Relaxed structures from a DFT study of these cases:
- 1-octanethiol adsorbed on bare W(110)
- the reaction OctSH → C8H17S* + H* (by S-H scission; OctSH = 1-octanethiol) on bare W(110)
- the reaction OctSH → C8H17S* + H* (OctSH = 1-octanethiol) on bare W(110)
- the reaction OctSH → C8H17S* + H* (by C-H scission; OctSH = 1-octanethiol) on bare W(110)

They can include metastable forms and reference structures, such as a clean host or a free molecule. Learned potentials proposed many of the starting structures, and made any amorphous part.

A slab (C8H18SW84), relaxed in r2SCAN+rVV10 with the first 42 atoms held:
111
Lattice="12.9382 0 0 -5.9863 11.47 0 0 0 30" pbc="T T F"
W 3.862 0.273 6
W 11.586 0.819 6
W 6.373 1.366 6
W 1.159 1.912 6
W 8.883 2.458 6
W 3.669 3.004 6
W -1.545 3.55 6
W 6.18 4.096 6
W 0.966 4.643 6
W 8.69 5.189 6
W 3.476 5.735 6
W -1.738 6.281 6
W 5.986 6.827 6
W 0.772 7.374 6
W 8.497 7.92 6
W 3.283 8.466 6
W -1.931 9.012 6
W 5.793 9.558 6
W 0.579 10.104 6
W -4.635 10.651 6
W 3.09 11.197 6
W 0 0 8.235
W 7.724 0.546 8.235
W 2.51 1.092 8.235
W 10.235 1.639 8.235
W 5.021 2.185 8.235
W -0.193 2.731 8.235
W 7.531 3.277 8.235
W 2.317 3.823 8.235
W 10.042 4.37 8.235
W 4.828 4.916 8.235
W -0.386 5.462 8.235
W 7.338 6.008 8.235
W 2.124 6.554 8.235
W -3.09 7.1 8.235
W 4.635 7.647 8.235
W -0.579 8.193 8.235
W 7.145 8.739 8.235
W 1.931 9.285 8.235
W -3.283 9.832 8.235
W 4.442 10.378 8.235
W -0.772 10.924 8.235
W 3.862 0.271 10.476
W 11.586 0.817 10.479
W 6.374 1.366 10.478
W 1.164 1.915 10.482
W 8.882 2.458 10.48
W 3.675 2.994 10.466
W -1.544 3.546 10.472
W 6.179 4.1 10.479
W 0.97 4.651 10.486
W 8.69 5.188 10.478
W 3.469 5.732 10.489
W -1.738 6.279 10.477
W 5.987 6.831 10.472
W 0.767 7.385 10.475
W 8.499 7.919 10.479
W 3.277 8.461 10.485
W -1.931 9.013 10.481
W 5.794 9.559 10.479
W 0.579 10.107 10.477
W -4.634 10.648 10.479
W 3.091 11.198 10.477
W 12.937 0 12.643
W 7.729 0.548 12.644
W 2.505 1.092 12.639
W 10.231 1.637 12.644
W 5.02 2.183 12.629
W -0.206 2.729 12.643
W 7.535 3.274 12.645
W 10.034 4.363 12.644
W 4.864 4.918 12.614
W -0.417 5.46 12.612
W 7.345 6.013 12.645
W -3.097 7.098 12.637
W 4.652 7.647 12.645
W -0.578 8.197 12.643
W 7.149 8.74 12.643
W 1.939 9.291 12.641
W -3.285 9.832 12.645
W 4.445 10.376 12.644
W -0.768 10.927 12.637
W 2.304 3.793 12.691
W 2.135 6.592 12.712
S 2.254 5.163 14.689
H -1.293 8.13 15.286
H 0.557 2.809 15.415
H 3.359 5.24 15.48
H 1.797 0.797 15.645
H -2.822 10.185 15.57
H -0.35 10.443 15.567
H 0.105 5.197 15.711
H 4.273 0.951 15.879
H 3.057 2.943 15.907
C 1.057 4.782 16.053
H 0.28 8.105 16.099
C -0.757 8.432 16.2
C 0.975 3.288 16.313
C -0.856 9.935 16.404
C -2.284 10.455 16.494
C 2.264 1.103 16.594
C 2.309 2.627 16.644
C 3.659 0.496 16.67
H 1.413 5.354 16.913
H -1.218 7.879 17.024
H 0.246 3.123 17.114
H -2.819 9.957 17.312
H -0.302 10.228 17.304
H 1.623 0.706 17.389
H 4.136 0.77 17.62
H 2.671 2.967 17.621

A slab (C8H18SW84), relaxed in r2SCAN+rVV10 with the first 42 atoms held:
111
Lattice="12.9382 0 0 -5.9863 11.47 0 0 0 30" pbc="T T F"
W 3.862 0.273 6
W 11.586 0.819 6
W 6.373 1.366 6
W 1.159 1.912 6
W 8.883 2.458 6
W 3.669 3.004 6
W -1.545 3.55 6
W 6.18 4.096 6
W 0.966 4.643 6
W 8.69 5.189 6
W 3.476 5.735 6
W -1.738 6.281 6
W 5.986 6.827 6
W 0.772 7.374 6
W 8.497 7.92 6
W 3.283 8.466 6
W -1.931 9.012 6
W 5.793 9.558 6
W 0.579 10.104 6
W -4.635 10.651 6
W 3.09 11.197 6
W 0 0 8.235
W 7.724 0.546 8.235
W 2.51 1.092 8.235
W 10.235 1.639 8.235
W 5.021 2.185 8.235
W -0.193 2.731 8.235
W 7.531 3.277 8.235
W 2.317 3.823 8.235
W 10.042 4.37 8.235
W 4.828 4.916 8.235
W -0.386 5.462 8.235
W 7.338 6.008 8.235
W 2.124 6.554 8.235
W -3.09 7.1 8.235
W 4.635 7.647 8.235
W -0.579 8.193 8.235
W 7.145 8.739 8.235
W 1.931 9.285 8.235
W -3.283 9.832 8.235
W 4.442 10.378 8.235
W -0.772 10.924 8.235
W 3.863 0.262 10.471
W 11.584 0.817 10.473
W 6.373 1.365 10.476
W 1.167 1.917 10.491
W 8.883 2.459 10.477
W 3.667 2.994 10.493
W -1.542 3.549 10.478
W 6.181 4.099 10.473
W 0.964 4.652 10.47
W 8.694 5.191 10.478
W 3.475 5.728 10.485
W -1.738 6.283 10.479
W 5.988 6.829 10.48
W 0.772 7.374 10.475
W 8.494 7.921 10.48
W 3.283 8.466 10.478
W -1.935 9.008 10.475
W 5.79 9.558 10.482
W 0.577 10.102 10.475
W -4.632 10.658 10.488
W 3.086 11.196 10.479
W 12.917 0 12.644
W 7.724 0.539 12.637
W 10.226 1.639 12.638
W 5.047 2.179 12.619
W -0.23 2.735 12.611
W 7.54 3.289 12.635
W 10.04 4.376 12.642
W 4.842 4.915 12.647
W -0.383 5.469 12.631
W 7.344 6.012 12.643
W 2.131 6.555 12.645
W -3.092 7.102 12.647
W 4.637 7.643 12.646
W -0.582 8.192 12.639
W 7.141 8.74 12.647
W 1.93 9.276 12.636
W -3.293 9.829 12.647
W 4.432 10.376 12.644
W -0.783 10.91 12.622
W 2.497 1.062 12.718
W 2.336 3.862 12.708
S 2.266 2.491 14.704
H 7.698 0.434 15.106
H 5.329 1.408 15.097
H 9.731 1.804 15.411
H 1.079 2.375 15.364
H 7.318 2.898 15.382
H 4.853 3.846 15.405
H 4.026 10.782 15.396
H 12.057 0.745 15.634
C 7.88 0.937 16.083
C 5.532 1.899 16.068
C 9.372 1.179 16.247
C 7.022 2.189 16.174
C 4.657 3.135 16.222
C 3.177 2.845 16.311
C 4.205 11.367 16.314
C 11.682 0.149 16.476
H 6.262 10.686 16.495
H 2.624 3.707 16.688
H 7.539 0.203 16.825
H 5.249 1.155 16.823
H 2.964 1.971 16.931
H 7.228 2.704 17.121
H 4.932 3.662 17.143
H 3.838 10.741 17.136
H 9.548 1.774 17.153
H 11.891 0.699 17.398

A slab (C8H18SW84), relaxed in r2SCAN+rVV10 with the first 42 atoms held:
111
Lattice="12.9382 0 0 -5.9863 11.47 0 0 0 30" pbc="T T F"
W 3.862 0.273 6
W 11.586 0.819 6
W 6.373 1.366 6
W 1.159 1.912 6
W 8.883 2.458 6
W 3.669 3.004 6
W -1.545 3.55 6
W 6.18 4.096 6
W 0.966 4.643 6
W 8.69 5.189 6
W 3.476 5.735 6
W -1.738 6.281 6
W 5.986 6.827 6
W 0.772 7.374 6
W 8.497 7.92 6
W 3.283 8.466 6
W -1.931 9.012 6
W 5.793 9.558 6
W 0.579 10.104 6
W -4.635 10.651 6
W 3.09 11.197 6
W 0 0 8.235
W 7.724 0.546 8.235
W 2.51 1.092 8.235
W 10.235 1.639 8.235
W 5.021 2.185 8.235
W -0.193 2.731 8.235
W 7.531 3.277 8.235
W 2.317 3.823 8.235
W 10.042 4.37 8.235
W 4.828 4.916 8.235
W -0.386 5.462 8.235
W 7.338 6.008 8.235
W 2.124 6.554 8.235
W -3.09 7.1 8.235
W 4.635 7.647 8.235
W -0.579 8.193 8.235
W 7.145 8.739 8.235
W 1.931 9.285 8.235
W -3.283 9.832 8.235
W 4.442 10.378 8.235
W -0.772 10.924 8.235
W 3.859 0.274 10.476
W 11.588 0.814 10.481
W 6.373 1.365 10.475
W 1.162 1.918 10.488
W 8.889 2.452 10.476
W 3.678 3.015 10.486
W -1.544 3.546 10.476
W 6.2 4.09 10.453
W 0.968 4.656 10.488
W 8.695 5.188 10.474
W 3.473 5.734 10.486
W -1.741 6.281 10.476
W 5.983 6.819 10.486
W 0.754 7.392 10.453
W 8.499 7.917 10.478
W 3.277 8.461 10.486
W -1.938 9.016 10.477
W 5.791 9.55 10.484
W 0.578 10.112 10.474
W -4.635 10.648 10.482
W 3.089 11.197 10.478
W 7.731 0.544 12.643
W 10.241 1.627 12.644
W 5.03 2.18 12.626
W 7.54 3.276 12.623
W 10.053 4.354 12.634
W -0.399 5.466 12.626
W 7.346 6.009 12.639
W -3.094 7.094 12.639
W -0.581 8.204 12.623
W 7.137 8.725 12.649
W 1.932 9.296 12.641
W -3.286 9.834 12.648
W 4.434 10.368 12.649
W -0.779 10.935 12.632
W 6.938 11.453 12.639
W 2.513 1.09 12.663
W -0.205 2.729 12.666
W 2.303 3.808 12.71
W 4.873 4.91 12.673
W 2.098 6.593 12.666
W 4.652 7.682 12.668
H 1.498 2.482 13.798
S 3.216 5.323 14.402
H -3.165 9.645 15.104
H -3.149 7.189 15.33
H -0.91 8.303 15.331
H 7.531 8.467 15.421
H -1.013 5.827 15.559
H 1.197 7.002 15.593
H 0.907 4.42 15.789
H 7.51 10.133 16.018
C -3.47 9.186 16.07
C 2.91 5.032 16.212
C -2.826 7.814 16.186
C 7.955 9.148 16.173
C -1.308 7.834 16.252
H 3.37 4.061 16.401
C -0.697 6.45 16.412
C 1.424 5.065 16.511
C 0.823 6.467 16.474
H 3.47 5.814 16.73
H -3.053 9.859 16.829
H -3.223 7.302 17.072
H -0.981 8.487 17.071
H 7.639 8.776 17.151
H -1.109 5.964 17.305
H 1.162 7.04 17.346
H 1.266 4.607 17.494

A slab (C8H18SW84), relaxed in r2SCAN+rVV10 with the first 42 atoms held:
111
Lattice="12.9382 0 0 -5.9863 11.47 0 0 0 30" pbc="T T F"
W 3.862 0.273 6
W 11.586 0.819 6
W 6.373 1.366 6
W 1.159 1.912 6
W 8.883 2.458 6
W 3.669 3.004 6
W -1.545 3.55 6
W 6.18 4.096 6
W 0.966 4.643 6
W 8.69 5.189 6
W 3.476 5.735 6
W -1.738 6.281 6
W 5.986 6.827 6
W 0.772 7.374 6
W 8.497 7.92 6
W 3.283 8.466 6
W -1.931 9.012 6
W 5.793 9.558 6
W 0.579 10.104 6
W -4.635 10.651 6
W 3.09 11.197 6
W 0 0 8.235
W 7.724 0.546 8.235
W 2.51 1.092 8.235
W 10.235 1.639 8.235
W 5.021 2.185 8.235
W -0.193 2.731 8.235
W 7.531 3.277 8.235
W 2.317 3.823 8.235
W 10.042 4.37 8.235
W 4.828 4.916 8.235
W -0.386 5.462 8.235
W 7.338 6.008 8.235
W 2.124 6.554 8.235
W -3.09 7.1 8.235
W 4.635 7.647 8.235
W -0.579 8.193 8.235
W 7.145 8.739 8.235
W 1.931 9.285 8.235
W -3.283 9.832 8.235
W 4.442 10.378 8.235
W -0.772 10.924 8.235
W 3.868 0.278 10.492
W 11.588 0.82 10.476
W 6.369 1.357 10.491
W 1.16 1.91 10.479
W 8.884 2.46 10.472
W 3.666 3.014 10.471
W -1.541 3.553 10.478
W 6.177 4.092 10.483
W 0.965 4.643 10.479
W 8.691 5.191 10.478
W 3.476 5.736 10.475
W -1.74 6.281 10.48
W 5.986 6.829 10.48
W 0.77 7.369 10.474
W 8.494 7.919 10.481
W 3.282 8.463 10.476
W -1.928 9.019 10.486
W 5.788 9.558 10.481
W 0.581 10.096 10.47
W -4.637 10.648 10.474
W 3.092 11.197 10.473
W 7.753 0.547 12.624
W 2.476 1.093 12.615
W 10.247 1.652 12.631
W -0.194 2.735 12.645
W 7.546 3.281 12.641
W 2.321 3.827 12.632
W 10.048 4.373 12.643
W 4.835 4.915 12.645
W -0.386 5.461 12.646
W 7.341 6.007 12.646
W 2.124 6.552 12.639
W -3.092 7.104 12.647
W 4.636 7.644 12.643
W -0.585 8.189 12.644
W 7.138 8.734 12.643
W 1.924 9.271 12.617
W -3.305 9.83 12.648
W 4.441 10.375 12.636
W 6.946 11.466 12.64
W 5.042 2.219 12.707
W -0.792 10.888 12.713
S 5.097 0.837 14.701
H 7.783 0.019 14.81
H 4.081 10.924 15.311
H 4.023 0.747 15.531
H 6.564 10.547 15.514
H -3.799 10.132 15.766
C 7.58 0.225 15.89
H 6.653 2.184 15.91
C 6.384 1.133 16.029
H 11.548 1.311 15.998
H 9.097 1.73 15.956
H 1.16 0.902 16.153
H 1.37 10.7 16.286
C 4.05 11.3 16.349
C 8.863 0.795 16.481
C 6.551 10.949 16.54
C 11.382 0.461 16.674
C -3.908 10.522 16.784
C 0.961 0.083 16.857
H 5.857 0.993 16.975
H 3.882 10.418 16.977
H -2.945 10.939 17.092
H 6.376 10.083 17.191
H -4.113 9.671 17.437
H 8.712 1.057 17.535
H 11.362 0.873 17.691
H 0.933 0.534 17.856

A slab (C8H18SW84), relaxed in r2SCAN+rVV10 with the first 42 atoms held:
111
Lattice="12.9382 0 0 -5.9863 11.47 0 0 0 30" pbc="T T F"
W 3.862 0.273 6
W 11.586 0.819 6
W 6.373 1.366 6
W 1.159 1.912 6
W 8.883 2.458 6
W 3.669 3.004 6
W -1.545 3.55 6
W 6.18 4.096 6
W 0.966 4.643 6
W 8.69 5.189 6
W 3.476 5.735 6
W -1.738 6.281 6
W 5.986 6.827 6
W 0.772 7.374 6
W 8.497 7.92 6
W 3.283 8.466 6
W -1.931 9.012 6
W 5.793 9.558 6
W 0.579 10.104 6
W -4.635 10.651 6
W 3.09 11.197 6
W 0 0 8.235
W 7.724 0.546 8.235
W 2.51 1.092 8.235
W 10.235 1.639 8.235
W 5.021 2.185 8.235
W -0.193 2.731 8.235
W 7.531 3.277 8.235
W 2.317 3.823 8.235
W 10.042 4.37 8.235
W 4.828 4.916 8.235
W -0.386 5.462 8.235
W 7.338 6.008 8.235
W 2.124 6.554 8.235
W -3.09 7.1 8.235
W 4.635 7.647 8.235
W -0.579 8.193 8.235
W 7.145 8.739 8.235
W 1.931 9.285 8.235
W -3.283 9.832 8.235
W 4.442 10.378 8.235
W -0.772 10.924 8.235
W 3.862 0.273 10.475
W 11.602 0.818 10.46
W 6.374 1.374 10.488
W 1.166 1.917 10.473
W 8.88 2.452 10.496
W 3.67 3.004 10.479
W -1.546 3.544 10.488
W 6.171 4.11 10.461
W 0.971 4.643 10.476
W 8.685 5.186 10.489
W 3.475 5.737 10.476
W -1.738 6.284 10.477
W 5.989 6.831 10.477
W 0.772 7.372 10.476
W 8.496 7.925 10.477
W 3.283 8.462 10.473
W -1.933 9.014 10.478
W 5.792 9.557 10.476
W 0.581 10.106 10.477
W -4.633 10.651 10.476
W 3.099 11.203 10.486
W 12.925 -0.001 12.622
W 2.497 1.099 12.635
W 5.004 2.18 12.63
W 2.316 3.836 12.643
W 4.839 4.914 12.629
W -0.371 5.492 12.642
W 7.355 6.008 12.642
W 2.128 6.557 12.64
W -3.083 7.118 12.647
W 4.631 7.64 12.639
W -0.575 8.204 12.646
W 7.149 8.739 12.64
W 1.937 9.276 12.641
W -3.291 9.841 12.643
W 4.444 10.366 12.628
W -0.787 10.926 12.645
W 7.682 0.472 12.685
W 10.255 1.637 12.71
W -0.177 2.751 12.658
W 7.526 3.301 12.689
W 10.07 4.449 12.655
H 11.132 2.974 13.742
S 8.522 1.889 14.409
H 3.261 10.639 15.395
H 5.11 5.963 15.516
H 4.168 8.297 15.501
H 7.598 5.624 15.674
H 6.605 7.954 15.8
H 5.653 10.287 15.919
H 10.749 1.141 16.028
C 8.701 1.727 16.252
H 6.712 4.259 16.353
C 3.632 10.815 16.415
C 6.922 5.323 16.485
C 5.646 6.148 16.46
C 4.637 8.48 16.483
C 9.873 0.833 16.613
H 7.739 1.351 16.605
H 8.837 2.756 16.589
C 5.903 7.643 16.589
C 4.883 9.974 16.638
H 2.829 10.485 17.085
H 3.903 8.144 17.226
H 4.968 5.82 17.257
H 7.463 5.457 17.426
H 6.408 7.849 17.542
H 5.295 10.177 17.634
H 10.123 1.03 17.663

A slab (C8H18SW84), relaxed in r2SCAN+rVV10 with the first 42 atoms held:
111
Lattice="12.9382 0 0 -5.9863 11.47 0 0 0 30" pbc="T T F"
W 3.862 0.273 6
W 11.586 0.819 6
W 6.373 1.366 6
W 1.159 1.912 6
W 8.883 2.458 6
W 3.669 3.004 6
W -1.545 3.55 6
W 6.18 4.096 6
W 0.966 4.643 6
W 8.69 5.189 6
W 3.476 5.735 6
W -1.738 6.281 6
W 5.986 6.827 6
W 0.772 7.374 6
W 8.497 7.92 6
W 3.283 8.466 6
W -1.931 9.012 6
W 5.793 9.558 6
W 0.579 10.104 6
W -4.635 10.651 6
W 3.09 11.197 6
W 0 0 8.235
W 7.724 0.546 8.235
W 2.51 1.092 8.235
W 10.235 1.639 8.235
W 5.021 2.185 8.235
W -0.193 2.731 8.235
W 7.531 3.277 8.235
W 2.317 3.823 8.235
W 10.042 4.37 8.235
W 4.828 4.916 8.235
W -0.386 5.462 8.235
W 7.338 6.008 8.235
W 2.124 6.554 8.235
W -3.09 7.1 8.235
W 4.635 7.647 8.235
W -0.579 8.193 8.235
W 7.145 8.739 8.235
W 1.931 9.285 8.235
W -3.283 9.832 8.235
W 4.442 10.378 8.235
W -0.772 10.924 8.235
W 3.862 0.271 10.474
W 11.587 0.817 10.48
W 6.374 1.366 10.478
W 1.163 1.918 10.482
W 8.88 2.457 10.48
W 3.673 2.994 10.469
W -1.547 3.546 10.472
W 6.178 4.098 10.477
W 0.97 4.648 10.488
W 8.688 5.188 10.478
W 3.469 5.728 10.488
W -1.739 6.279 10.479
W 5.987 6.831 10.471
W 0.766 7.385 10.471
W 8.499 7.921 10.48
W 3.279 8.461 10.484
W -1.932 9.014 10.482
W 5.796 9.559 10.478
W 0.581 10.108 10.476
W -4.634 10.65 10.478
W 3.092 11.198 10.48
W 12.934 0.004 12.638
W 7.729 0.546 12.647
W 2.503 1.095 12.634
W 10.229 1.636 12.646
W 5.018 2.179 12.632
W -0.216 2.731 12.644
W 7.534 3.274 12.643
W 10.033 4.361 12.645
W 4.854 4.915 12.616
W -0.423 5.462 12.614
W 7.348 6.011 12.639
W -3.089 7.097 12.639
W 4.647 7.647 12.643
W -0.574 8.196 12.631
W 7.151 8.738 12.643
W 1.937 9.288 12.645
W 4.442 10.377 12.643
W -0.763 10.927 12.631
W 2.299 3.788 12.709
W 2.136 6.592 12.705
W -3.278 9.831 12.656
S 2.182 5.189 14.684
H -2.946 9.726 15.269
H 4.366 5.541 15.447
H 1.107 5.101 15.518
H 7.746 8.565 15.553
H -3.692 11.265 15.737
H 5.613 7.302 15.815
C 3.427 5.459 16.004
H 6.995 10.075 16.041
H 2.769 7.497 16.117
C -3.206 10.368 16.129
H 4.817 8.812 16.194
C 7.515 9.191 16.432
H 3.454 4.552 16.613
H -2.259 10.666 16.586
C 5.321 7.951 16.652
C 3.113 6.713 16.802
C -4.116 9.614 17.086
C 6.584 8.421 17.358
H 2.287 6.503 17.489
H -3.599 8.727 17.468
C 4.336 7.231 17.564
H 7.116 7.555 17.772
H -4.334 10.243 17.957
H 4.835 6.403 18.082
H 6.314 9.054 18.213
H 3.999 7.922 18.343

A slab (C8H18SW84), relaxed in r2SCAN+rVV10 with the first 42 atoms held:
111
Lattice="12.9382 0 0 -5.9863 11.47 0 0 0 30" pbc="T T F"
W 3.862 0.273 6
W 11.586 0.819 6
W 6.373 1.366 6
W 1.159 1.912 6
W 8.883 2.458 6
W 3.669 3.004 6
W -1.545 3.55 6
W 6.18 4.096 6
W 0.966 4.643 6
W 8.69 5.189 6
W 3.476 5.735 6
W -1.738 6.281 6
W 5.986 6.827 6
W 0.772 7.374 6
W 8.497 7.92 6
W 3.283 8.466 6
W -1.931 9.012 6
W 5.793 9.558 6
W 0.579 10.104 6
W -4.635 10.651 6
W 3.09 11.197 6
W 0 0 8.235
W 7.724 0.546 8.235
W 2.51 1.092 8.235
W 10.235 1.639 8.235
W 5.021 2.185 8.235
W -0.193 2.731 8.235
W 7.531 3.277 8.235
W 2.317 3.823 8.235
W 10.042 4.37 8.235
W 4.828 4.916 8.235
W -0.386 5.462 8.235
W 7.338 6.008 8.235
W 2.124 6.554 8.235
W -3.09 7.1 8.235
W 4.635 7.647 8.235
W -0.579 8.193 8.235
W 7.145 8.739 8.235
W 1.931 9.285 8.235
W -3.283 9.832 8.235
W 4.442 10.378 8.235
W -0.772 10.924 8.235
W 3.86 0.275 10.471
W 11.59 0.817 10.478
W 6.37 1.359 10.481
W 1.166 1.915 10.482
W 8.886 2.462 10.473
W 3.677 2.996 10.464
W -1.544 3.545 10.474
W 6.178 4.105 10.475
W 0.967 4.651 10.482
W 8.691 5.187 10.48
W 3.465 5.736 10.486
W -1.738 6.277 10.476
W 5.984 6.831 10.473
W 0.769 7.389 10.482
W 8.497 7.916 10.481
W 3.282 8.461 10.48
W -1.925 9.023 10.49
W 5.791 9.559 10.48
W 0.579 10.104 10.481
W -4.631 10.648 10.475
W 3.093 11.195 10.483
W 0.006 0.008 12.634
W 7.776 0.599 12.621
W 2.518 1.079 12.635
W 10.245 1.647 12.649
W 5.031 2.194 12.607
W -0.198 2.733 12.644
W 7.533 3.274 12.648
W 10.031 4.368 12.65
W 4.862 4.925 12.61
W -0.422 5.468 12.619
W 7.326 5.991 12.647
W 4.642 7.647 12.643
W -0.612 8.178 12.65
W -3.295 9.835 12.649
W 4.438 10.38 12.646
W 2.307 3.787 12.679
W 2.133 6.572 12.699
W -3.104 7.091 12.669
W 7.128 8.728 12.655
W 1.929 9.32 12.686
W -0.767 10.91 12.734
H -4.088 8.493 13.757
C 0.168 9.513 14.397
H 5.248 0.157 14.552
S 2.377 5.123 14.692
H 1.262 9.354 14.678
H -0.339 8.592 14.797
C -0.314 10.735 15.184
H 2.908 0.876 15.253
H 1.075 2.589 15.359
H 3.546 5.205 15.389
H 0.559 11.24 15.609
H -2.236 10.003 15.839
H 0.323 4.883 15.87
H 3.568 3.008 16.092
C 1.333 4.557 16.126
C 1.41 3.049 16.3
C -1.369 10.517 16.268
C 2.919 1 16.351
H 2.044 0.447 16.713
C 2.787 2.489 16.662
H 5.02 1.098 16.807
C 4.197 0.38 16.917
H 1.695 5.118 16.992
H -0.937 9.847 17.017
H 0.675 2.758 17.058
H 3.001 2.675 17.722
H 4.069 0.241 17.995

A slab (C8H18SW84), relaxed in r2SCAN+rVV10 with the first 42 atoms held:
111
Lattice="12.9382 0 0 -5.9863 11.47 0 0 0 30" pbc="T T F"
W 3.862 0.273 6
W 11.586 0.819 6
W 6.373 1.366 6
W 1.159 1.912 6
W 8.883 2.458 6
W 3.669 3.004 6
W -1.545 3.55 6
W 6.18 4.096 6
W 0.966 4.643 6
W 8.69 5.189 6
W 3.476 5.735 6
W -1.738 6.281 6
W 5.986 6.827 6
W 0.772 7.374 6
W 8.497 7.92 6
W 3.283 8.466 6
W -1.931 9.012 6
W 5.793 9.558 6
W 0.579 10.104 6
W -4.635 10.651 6
W 3.09 11.197 6
W 0 0 8.235
W 7.724 0.546 8.235
W 2.51 1.092 8.235
W 10.235 1.639 8.235
W 5.021 2.185 8.235
W -0.193 2.731 8.235
W 7.531 3.277 8.235
W 2.317 3.823 8.235
W 10.042 4.37 8.235
W 4.828 4.916 8.235
W -0.386 5.462 8.235
W 7.338 6.008 8.235
W 2.124 6.554 8.235
W -3.09 7.1 8.235
W 4.635 7.647 8.235
W -0.579 8.193 8.235
W 7.145 8.739 8.235
W 1.931 9.285 8.235
W -3.283 9.832 8.235
W 4.442 10.378 8.235
W -0.772 10.924 8.235
W 3.866 0.264 10.473
W 11.585 0.814 10.471
W 6.372 1.368 10.477
W 1.165 1.916 10.488
W 8.882 2.457 10.476
W 3.664 2.997 10.492
W -1.544 3.547 10.477
W 6.178 4.099 10.473
W 0.961 4.653 10.47
W 8.692 5.189 10.478
W 3.472 5.733 10.483
W -1.738 6.282 10.479
W 5.988 6.829 10.479
W 0.772 7.376 10.476
W 8.497 7.917 10.479
W 3.284 8.469 10.478
W -1.931 9.009 10.476
W 5.793 9.556 10.48
W 0.58 10.104 10.477
W -4.628 10.655 10.486
W 3.087 11.198 10.478
W 7.73 0.546 12.636
W 10.227 1.633 12.644
W 5.046 2.188 12.628
W -0.231 2.725 12.607
W 7.536 3.284 12.641
W 10.033 4.37 12.636
W 4.841 4.92 12.645
W -0.383 5.46 12.638
W 7.34 6.009 12.644
W 2.137 6.559 12.637
W -3.096 7.1 12.64
W 4.639 7.647 12.647
W -0.576 8.193 12.641
W 7.141 8.74 12.648
W 1.938 9.286 12.637
W -3.295 9.829 12.64
W 4.439 10.376 12.645
W -0.776 10.921 12.633
W 6.931 11.466 12.645
W 2.488 1.066 12.711
W 2.333 3.866 12.697
S 2.318 2.496 14.69
H -0.116 5.604 15.123
H 5.049 1.524 15.15
H -0.467 8.099 15.163
H -0.718 10.587 15.22
H 1.204 2.383 15.465
H -2.394 6.618 15.646
H 3.048 0.08 15.826
H -2.653 9.131 15.799
H 3.996 3.691 15.903
C 4.539 1.594 16.131
C 3.536 2.72 16.089
H -1.133 4.544 16.117
C -0.613 5.503 16.106
C -0.866 8.019 16.197
C -1.11 10.548 16.256
C -1.552 6.672 16.351
C 3.926 0.244 16.465
C -1.78 9.201 16.465
H 5.332 1.859 16.839
H 0.198 5.477 16.84
H 0.024 8.07 16.837
H -0.225 10.645 16.897
H 2.918 2.767 16.989
H -1.988 6.595 17.353
H 3.561 0.25 17.5
H -2.17 9.137 17.489

A slab (C8H18SW84), relaxed in r2SCAN+rVV10 with the first 42 atoms held:
111
Lattice="12.9382 0 0 -5.9863 11.47 0 0 0 30" pbc="T T F"
W 3.862 0.273 6
W 11.586 0.819 6
W 6.373 1.366 6
W 1.159 1.912 6
W 8.883 2.458 6
W 3.669 3.004 6
W -1.545 3.55 6
W 6.18 4.096 6
W 0.966 4.643 6
W 8.69 5.189 6
W 3.476 5.735 6
W -1.738 6.281 6
W 5.986 6.827 6
W 0.772 7.374 6
W 8.497 7.92 6
W 3.283 8.466 6
W -1.931 9.012 6
W 5.793 9.558 6
W 0.579 10.104 6
W -4.635 10.651 6
W 3.09 11.197 6
W 0 0 8.235
W 7.724 0.546 8.235
W 2.51 1.092 8.235
W 10.235 1.639 8.235
W 5.021 2.185 8.235
W -0.193 2.731 8.235
W 7.531 3.277 8.235
W 2.317 3.823 8.235
W 10.042 4.37 8.235
W 4.828 4.916 8.235
W -0.386 5.462 8.235
W 7.338 6.008 8.235
W 2.124 6.554 8.235
W -3.09 7.1 8.235
W 4.635 7.647 8.235
W -0.579 8.193 8.235
W 7.145 8.739 8.235
W 1.931 9.285 8.235
W -3.283 9.832 8.235
W 4.442 10.378 8.235
W -0.772 10.924 8.235
W 3.86 0.274 10.475
W 11.587 0.817 10.48
W 6.373 1.364 10.481
W 1.163 1.916 10.48
W 8.887 2.456 10.479
W 3.675 3.009 10.487
W -1.542 3.55 10.473
W 6.199 4.092 10.459
W 0.968 4.653 10.488
W 8.693 5.191 10.471
W 3.474 5.731 10.487
W -1.741 6.281 10.477
W 5.983 6.822 10.483
W 0.756 7.387 10.457
W 8.498 7.921 10.478
W 3.276 8.46 10.485
W -1.937 9.014 10.477
W 5.791 9.554 10.484
W 0.581 10.108 10.474
W -4.637 10.649 10.482
W 3.09 11.196 10.477
W 12.934 0.005 12.64
W 2.521 1.094 12.643
W 10.241 1.644 12.642
W 5.016 2.162 12.65
W -0.188 2.741 12.643
W 7.546 3.291 12.638
W 10.042 4.359 12.634
W -0.397 5.457 12.633
W 7.337 6.011 12.634
W -3.096 7.093 12.641
W -0.581 8.188 12.626
W 1.928 9.291 12.641
W -3.283 9.825 12.648
W 4.428 10.386 12.644
W -0.785 10.902 12.633
W 7.732 0.533 12.665
W 2.301 3.783 12.692
W 4.869 4.925 12.673
W 2.104 6.584 12.674
W 4.653 7.694 12.655
W 7.141 8.744 12.651
H 6.732 1.936 13.729
S 3.192 5.281 14.406
H -3.172 9.611 15.166
H -3.164 7.145 15.284
H -0.929 8.255 15.389
H 7.516 8.424 15.353
H -1.045 5.767 15.529
H 1.165 6.935 15.626
H 0.867 4.346 15.753
H 7.474 10.06 16.032
C -3.506 9.11 16.099
C 2.866 4.945 16.208
C -2.865 7.734 16.175
C 7.916 9.069 16.151
C -1.349 7.752 16.28
H 3.321 3.968 16.376
C -0.741 6.364 16.405
C 1.378 4.974 16.495
C 0.779 6.377 16.488
H 3.424 5.712 16.75
H -3.117 9.745 16.903
H -3.287 7.182 17.026
H -1.046 8.373 17.133
H 7.567 8.647 17.098
H -1.165 5.848 17.276
H 1.106 6.925 17.379
H 1.21 4.492 17.465
